Relaxed surfaces of Cu4ZnCdGe2O8 (P2/c)

Miller indices refer to the conventional cell with roughly a = 6.0 Å, b = 12.6 Å, c = 5.2 Å, beta = 107.0°. A slab's termination, or an adsorbate's site, needn't be the most stable one. Unless it was free, the lattice is the bulk crystal's, which may come from another functional.

A (001) slab (6 Cd, 24 Cu, 12 Ge, 48 O and 6 Zn atoms), relaxed in r2SCAN:
96
Lattice="5.9984 0 0 0 12.6515 0 0 0 27.8879" pbc="T T F"
O 3.814 9.053 7.226
O 3.796 2.38 7.267
O 4.076 5.091 7.468
O 3.969 11.726 7.475
Cd 3.122 7.044 7.647
Cu 5.846 4.985 7.724
O 1.649 5.126 7.833
Zn 2.936 0.708 7.85
Cu 5.58 2.392 7.931
Ge 2.895 3.784 7.938
Cu 5.576 9.109 7.906
Cu 5.746 11.695 7.856
Ge 2.828 10.387 7.961
O 1.569 11.757 8.084
O 1.405 2.407 8.408
O 1.4 9.042 8.381
O 3.095 3.683 9.763
O 3.097 10.259 9.782
O 3.077 0.899 9.886
O 3.025 7.44 9.89
Cd 1.663 5.574 10.116
Ge 1.827 8.82 10.223
Cu 4.863 0.924 10.319
Ge 1.84 2.25 10.251
Cu 4.798 7.582 10.277
Zn 1.851 11.934 10.271
Cu 4.854 3.616 10.359
Cu 4.872 10.279 10.354
O 0.584 7.494 10.597
O 0.657 0.879 10.706
O 0.636 3.631 10.857
O 0.657 10.258 10.855
O 2.331 2.381 12.131
O 2.349 8.977 12.101
O 2.345 5.154 12.301
O 2.339 11.729 12.302
Cu 4.125 5.063 12.644
Zn 1.138 0.71 12.733
Cu 4.108 2.378 12.723
Ge 1.138 3.802 12.711
Cd 1.219 7.071 12.728
Cu 4.121 9.006 12.709
Ge 1.137 10.363 12.725
Cu 4.129 11.694 12.719
O 5.903 5.171 13.002
O 5.919 11.729 13.143
O 5.884 2.41 13.306
O 5.889 8.981 13.321
O 1.597 3.67 14.566
O 1.602 10.242 14.582
O 1.567 0.923 14.745
O 1.583 7.481 14.886
Cu 3.357 0.957 15.169
Ge 0.351 2.288 15.163
Cu 3.365 3.646 15.179
Cd 0.268 5.581 15.16
Cu 3.361 7.589 15.244
Ge 0.35 8.849 15.177
Cu 3.378 10.274 15.165
Zn 0.35 11.942 15.155
O 5.147 0.922 15.586
O 5.141 7.498 15.587
O 5.137 3.674 15.787
O 5.155 10.27 15.756
O 0.83 2.394 17.033
O 0.852 9.021 17.031
O 0.831 11.772 17.182
O 0.903 5.157 17.29
Cu 2.614 2.373 17.534
Cu 2.632 9.036 17.529
Zn 5.635 0.717 17.617
Cu 2.689 5.07 17.611
Ge 5.647 10.402 17.636
Cu 2.624 11.727 17.569
Ge 5.66 3.832 17.665
Cd 5.824 7.078 17.772
O 4.461 5.212 17.998
O 4.409 11.753 18.001
O 4.39 2.393 18.106
O 4.391 8.968 18.125
O 0.088 3.61 19.507
O 0.082 10.244 19.48
O 5.917 0.895 19.804
Ge 4.658 2.265 19.927
Cu 1.74 0.957 20.032
Cu 1.91 3.542 19.981
Ge 4.591 8.868 19.95
Cu 1.906 10.259 19.957
Zn 4.55 11.944 20.038
O 5.837 7.526 20.055
Cd 4.364 5.607 20.241
Cu 1.64 7.667 20.164
O 3.517 0.925 20.413
O 3.41 7.561 20.42
O 3.69 10.272 20.62
O 3.673 3.599 20.662

A (010) slab (2 Cd, 8 Cu, 4 Ge, 16 O and 2 Zn atoms), relaxed in r2SCAN:
32
Lattice="5.1457 0 0 -1.7528 5.7367 0 0 0 25.4961" pbc="T T F"
Cd 0.41 2.868 7.275
O 3.734 1.812 7.577
O 2.232 3.925 7.577
Cu 3.859 0 7.738
Ge 2.983 2.868 8.92
O 1.368 1.853 9.121
O -0.548 3.883 9.121
Cu 1.286 0 9.165
Cu 3.859 0 10.395
O 3.918 1.871 10.359
O 2.048 3.866 10.359
Ge 0.41 2.868 10.505
Cu 1.286 0 11.834
O 1.176 1.836 11.854
O -0.356 3.901 11.854
Zn 2.983 2.868 12.017
Zn 0.41 2.868 13.479
O 3.749 1.836 13.642
O 2.217 3.901 13.642
Cu 3.859 0 13.662
Ge 2.983 2.868 14.991
Cu 1.286 0 15.101
O 1.345 1.871 15.137
O -0.525 3.866 15.137
Cu 3.859 0 16.331
O 3.941 1.853 16.375
O 2.025 3.883 16.375
Ge 0.41 2.868 16.576
Cu 1.286 0 17.758
O 1.161 1.812 17.92
O -0.341 3.925 17.92
Cd 2.983 2.868 18.221

A (14-1) slab (8 Cd, 32 Cu, 16 Ge, 64 O and 8 Zn atoms), relaxed in r2SCAN with the first 62 atoms held:
128
Lattice="6.665 0 0 2.8515 21.7698 0 0 0 24.0031" pbc="T T F"
O 2.408 18.307 9.933
O 6.226 10.368 10.024
O 7.643 7.607 10.176
O 4.916 13.221 10.208
O 3.713 15.785 10.197
Cu 6.126 20.194 10.313
O 3.401 2.549 10.389
Cu 7.436 17.558 10.432
O 2.292 5.07 10.451
Cu 4.7 9.514 10.599
Ge 5.413 14.974 10.624
Ge 4.103 17.659 10.573
Cd 5.297 1.419 10.696
Cu 6.01 6.879 10.721
Zn 6.723 12.273 10.652
Cu 2.081 15.034 10.708
Cd 2.794 20.494 10.733
Ge 2.678 6.94 10.805
Zn 1.368 9.641 10.777
Cu 3.39 12.4 10.83
Ge 3.987 4.254 10.856
Cu 0.655 4.355 10.997
O 5.798 16.843 10.978
O 4.689 19.364 11.04
Cu 1.965 1.719 11.116
O 4.377 6.128 11.232
O 3.175 8.693 11.221
O 7.113 14.307 11.253
O 1.865 11.545 11.405
O 5.682 3.607 11.496
O 0.528 0.762 11.665
O 3.517 17.547 12.338
O 5.028 14.703 12.507
O 2.18 6.764 12.598
O 3.597 4.002 12.75
O 7.535 9.616 12.782
O 6.333 12.181 12.771
Cu 8.746 16.59 12.887
O 4.912 1.466 13.025
Cu 3.39 13.954 13.006
O 8.872 20.715 12.963
Ge 6.723 14.055 13.147
Cu 7.32 5.909 13.173
Zn 2.678 8.668 13.226
Ge 8.033 11.37 13.198
Cu 1.965 3.275 13.295
Cu 4.7 11.43 13.282
Cd 5.413 16.89 13.307
Cd 4.103 19.585 13.27
Ge 6.607 0.65 13.43
Ge 5.297 3.335 13.379
Zn 3.987 6.036 13.351
Cu 6.01 8.796 13.404
Cu 3.274 0.751 13.571
O 1.753 13.239 13.552
O 7.309 15.76 13.614
Cu 7.436 19.885 13.69
O 0.332 2.524 13.806
O 5.795 5.088 13.795
O 3.067 10.703 13.827
O 4.485 7.941 13.979
O 1.637 0.002 14.07
O 2.12 3.019 7.291
O 6.541 21.745 7.32
O 3.63 13.92 7.499
O 2.314 16.867 7.516
O 7.432 6.297 7.649
O 5.044 11.141 7.578
O 7.725 19.313 7.686
Cu 4.907 21.028 7.797
Cu 0.75 2.006 7.866
O 6.268 8.686 7.867
Cd 3.892 2.167 8.012
Cd 2.442 4.933 8.125
Cu 3.427 10.408 8.077
Cu 2.153 13.04 8.069
Zn 3.842 15.691 8.104
Ge 2.665 18.499 8.138
O 3.174 20.33 8.059
Ge 8.038 21.151 8.063
Zn 5.231 13.104 8.155
Cu 6.1 18.586 8.197
O 5.873 1.098 8.296
Ge 6.558 10.499 8.261
Cu 7.431 16.051 8.257
Ge 1.204 7.854 8.369
Cu 4.64 7.953 8.41
O 1.725 9.663 8.371
Cu 5.965 5.446 8.473
O 7.204 12.218 8.471
O 4.438 17.893 8.639
O 5.905 15.155 8.812
O 2.987 7.217 8.854
O 4.551 4.423 9.059
O 7.621 21.121 9.841
O 5.941 18.958 14.162
O 6.16 13.887 14.944
O 7.723 11.092 15.15
O 4.805 3.155 15.191
O 6.272 0.416 15.364
O 3.506 6.091 15.532
Cu 4.746 12.863 15.53
O 2.32 8.647 15.632
Cu 6.07 10.356 15.594
Ge 2.842 10.455 15.634
Cu 3.28 2.258 15.746
Ge 4.152 7.81 15.742
O 4.837 17.211 15.707
Zn 5.48 5.205 15.848
Cu 7.462 21.493 15.806
Zn 6.869 2.619 15.899
Cu 1.893 5.269 15.934
Cu 7.283 7.901 15.926
Cd 8.269 13.376 15.879
Ge 5.524 18.928 15.94
O 3.723 19.749 15.944
Ge 4.232 21.58 15.865
Cd 6.819 16.143 15.992
O 4.442 9.623 16.136
Cu 3.295 16.303 16.137
Cu 8.655 19.051 16.206
O 5.837 20.766 16.317
O 5.666 7.168 16.425
O 3.279 12.012 16.354
O 1.731 1.442 16.487
O 7.08 4.39 16.504
O 8.59 15.29 16.712
O 7.021 18.334 16.683
